Relaxed structures from a DFT study of these cases:
- Sb in place of one Cu atom in the top plane of the Cu(110) surface
- Sb in place of one Cu atom 1.2 Å below the Cu(110) surface
- Sb in place of one Cu atom 2.5 Å below the Cu(110) surface
- Sb in place of one Cu atom 3.7 Å below the Cu(110) surface

They can include metastable forms, forms that only their symmetry keeps from distorting, and reference structures, such as a clean host or a free molecule. Many lattices were held, and may come from another functional. Learned potentials proposed many of the starting structures, and made any amorphous part.

A slab (53 Cu and 1 Sb atoms), relaxed in rev-vdW-DF2 with the first 18 atoms held:
54
Lattice="7.6515 0 0 -2.5505 7.2139 0 0 0 23.7" pbc="T T F"
Cu 0 0 5.5
Cu 3.401 1.202 5.5
Cu -0.85 2.405 5.5
Cu 2.551 3.607 5.5
Cu -1.7 4.809 5.5
Cu 1.7 6.012 5.5
Cu 5.526 0.601 6.775
Cu 1.275 1.803 6.775
Cu 4.676 3.006 6.775
Cu 0.425 4.208 6.775
Cu 3.826 5.41 6.775
Cu -0.425 6.613 6.775
Cu 0 0 8.05
Cu 3.401 1.202 8.05
Cu -0.85 2.405 8.05
Cu 2.551 3.607 8.05
Cu -1.7 4.809 8.05
Cu 1.7 6.012 8.05
Cu 5.528 0.602 9.328
Cu 1.274 1.799 9.326
Cu 4.677 3.005 9.326
Cu 0.424 4.209 9.326
Cu 3.827 5.415 9.326
Cu -0.427 6.612 9.328
Cu 0 0 10.629
Cu 3.4 1.2 10.606
Cu -0.845 2.403 10.61
Cu 2.551 3.607 10.603
Cu 5.946 4.811 10.609
Cu 1.702 6.014 10.606
Cu 5.534 0.604 11.89
Cu 1.277 1.806 11.895
Cu 4.678 3.004 11.878
Cu 0.424 4.21 11.878
Cu 3.825 5.409 11.896
Cu -0.432 6.61 11.89
Cu 0.001 0 13.206
Cu 3.409 1.2 13.15
Cu -0.852 2.41 13.152
Cu 2.551 3.608 13.155
Cu -1.698 4.805 13.151
Cu 1.693 6.015 13.151
Cu 5.524 0.596 14.485
Cu 1.274 1.802 14.484
Cu 4.668 3.005 14.459
Cu 0.434 4.211 14.459
Cu 3.828 5.414 14.484
Cu -0.422 6.619 14.485
Cu 3.407 1.211 15.634
Cu 2.551 3.608 15.632
Cu 1.695 6.005 15.634
Cu 6.784 2.445 15.654
Cu -1.683 4.772 15.654
Sb 0.004 0.003 16.144

A slab (53 Cu and 1 Sb atoms), relaxed in rev-vdW-DF2 with the first 18 atoms held:
54
Lattice="7.6515 0 0 -2.5505 7.2139 0 0 0 23.7" pbc="T T F"
Cu 0 0 5.5
Cu 3.401 1.202 5.5
Cu -0.85 2.405 5.5
Cu 2.551 3.607 5.5
Cu -1.7 4.809 5.5
Cu 1.7 6.012 5.5
Cu 5.526 0.601 6.775
Cu 1.275 1.803 6.775
Cu 4.676 3.006 6.775
Cu 0.425 4.208 6.775
Cu 3.826 5.41 6.775
Cu -0.425 6.613 6.775
Cu 0 0 8.05
Cu 3.401 1.202 8.05
Cu -0.85 2.405 8.05
Cu 2.551 3.607 8.05
Cu -1.7 4.809 8.05
Cu 1.7 6.012 8.05
Cu 5.527 0.601 9.324
Cu 1.278 1.803 9.328
Cu 4.676 3.005 9.326
Cu 0.426 4.208 9.319
Cu 3.826 5.41 9.325
Cu -0.427 6.612 9.328
Cu 0.002 0.002 10.61
Cu 3.401 1.197 10.609
Cu -0.844 2.409 10.61
Cu 2.55 3.61 10.61
Cu -1.698 4.803 10.608
Cu 1.697 6.007 10.61
Cu 5.528 0.601 11.878
Cu 1.276 1.813 11.886
Cu 4.675 2.996 11.874
Cu 0.426 4.207 11.893
Cu 3.829 5.416 11.874
Cu -0.422 6.599 11.884
Cu 0.032 0.011 13.159
Cu 3.372 1.187 13.159
Cu -0.839 2.416 13.156
Cu 2.527 3.612 13.154
Cu -1.675 4.799 13.151
Cu 1.695 5.995 13.153
Cu 5.528 0.592 14.43
Cu 4.666 2.996 14.409
Cu 3.845 5.409 14.412
Cu 1.261 1.848 14.487
Cu -0.407 6.565 14.48
Cu 3.421 1.199 15.611
Cu 6.76 2.371 15.633
Cu 2.605 3.613 15.629
Cu 5.923 4.789 15.624
Cu 1.737 6.019 15.628
Cu 5.09 7.202 15.611
Sb 0.437 4.183 16.862

A slab (53 Cu and 1 Sb atoms), relaxed in rev-vdW-DF2 with the first 18 atoms held:
54
Lattice="7.6515 0 0 -2.5505 7.2139 0 0 0 23.7" pbc="T T F"
Cu 0 0 5.5
Cu 3.401 1.202 5.5
Cu -0.85 2.405 5.5
Cu 2.551 3.607 5.5
Cu -1.7 4.809 5.5
Cu 1.7 6.012 5.5
Cu 5.526 0.601 6.775
Cu 1.275 1.803 6.775
Cu 4.676 3.006 6.775
Cu 0.425 4.208 6.775
Cu 3.826 5.41 6.775
Cu -0.425 6.613 6.775
Cu 0 0 8.05
Cu 3.401 1.202 8.05
Cu -0.85 2.405 8.05
Cu 2.551 3.607 8.05
Cu -1.7 4.809 8.05
Cu 1.7 6.012 8.05
Cu 5.524 0.607 9.326
Cu 1.276 1.808 9.325
Cu 4.68 3.005 9.334
Cu 0.421 4.209 9.334
Cu 3.825 5.406 9.325
Cu -0.423 6.606 9.326
Cu 0 0 10.545
Cu 3.394 1.206 10.605
Cu -0.853 2.417 10.622
Cu 2.551 3.607 10.605
Cu 5.954 4.796 10.622
Cu 1.707 6.008 10.605
Cu 5.448 0.617 11.879
Cu 1.323 1.864 11.883
Cu 4.656 2.994 11.92
Cu 0.446 4.219 11.919
Cu 3.778 5.349 11.884
Cu -0.348 6.596 11.877
Sb 0.001 -0.001 13.196
Cu 3.4 1.201 13.23
Cu -0.871 2.464 13.208
Cu 2.55 3.606 13.227
Cu -1.678 4.749 13.209
Cu 1.699 6.01 13.23
Cu 5.48 0.618 14.632
Cu 1.297 1.844 14.632
Cu 4.664 3 14.554
Cu 0.437 4.213 14.557
Cu 3.804 5.368 14.629
Cu -0.38 6.595 14.636
Cu 6.796 2.417 15.737
Cu 5.954 4.795 15.737
Cu 3.394 1.21 15.751
Cu 2.551 3.607 15.751
Cu 1.709 6.004 15.751
Cu 7.65 -0.001 15.859

A slab (53 Cu and 1 Sb atoms), relaxed in rev-vdW-DF2 with the first 18 atoms held:
54
Lattice="7.6515 0 0 -2.5505 7.2139 0 0 0 23.7" pbc="T T F"
Cu 0 0 5.5
Cu 3.401 1.202 5.5
Cu -0.85 2.405 5.5
Cu 2.551 3.607 5.5
Cu -1.7 4.809 5.5
Cu 1.7 6.012 5.5
Cu 5.526 0.601 6.775
Cu 1.275 1.803 6.775
Cu 4.676 3.006 6.775
Cu 0.425 4.208 6.775
Cu 3.826 5.41 6.775
Cu -0.425 6.613 6.775
Cu 0 0 8.05
Cu 3.401 1.202 8.05
Cu -0.85 2.405 8.05
Cu 2.551 3.607 8.05
Cu -1.7 4.809 8.05
Cu 1.7 6.012 8.05
Cu 5.529 0.594 9.325
Cu 1.275 1.803 9.282
Cu 4.673 3.012 9.325
Cu 0.421 4.219 9.336
Cu 3.826 5.41 9.321
Cu -0.421 6.601 9.336
Cu 3.469 1.186 10.595
Cu 6.734 2.42 10.595
Cu 2.591 3.66 10.595
Cu 5.942 4.8 10.633
Cu 1.71 6.019 10.633
Cu 5.061 7.159 10.594
Cu 5.529 0.594 11.935
Cu 4.673 3.011 11.935
Cu 0.404 4.264 11.943
Cu 3.826 5.409 11.939
Cu -0.403 6.553 11.943
Sb 1.275 1.801 11.975
Cu 5.939 4.802 13.23
Cu 1.714 6.016 13.23
Cu 3.486 1.186 13.276
Cu 6.717 2.418 13.277
Cu 2.603 3.666 13.276
Cu 5.049 7.151 13.277
Cu 5.534 0.595 14.594
Cu 4.668 3.01 14.593
Cu 0.424 4.212 14.573
Cu 3.826 5.409 14.592
Cu -0.423 6.607 14.574
Cu 1.275 1.802 14.71
Cu 5.95 4.805 15.723
Cu 1.702 6.014 15.723
Cu 3.418 1.193 15.754
Cu 6.785 2.412 15.754
Cu 2.56 3.62 15.758
Cu 5.092 7.199 15.759
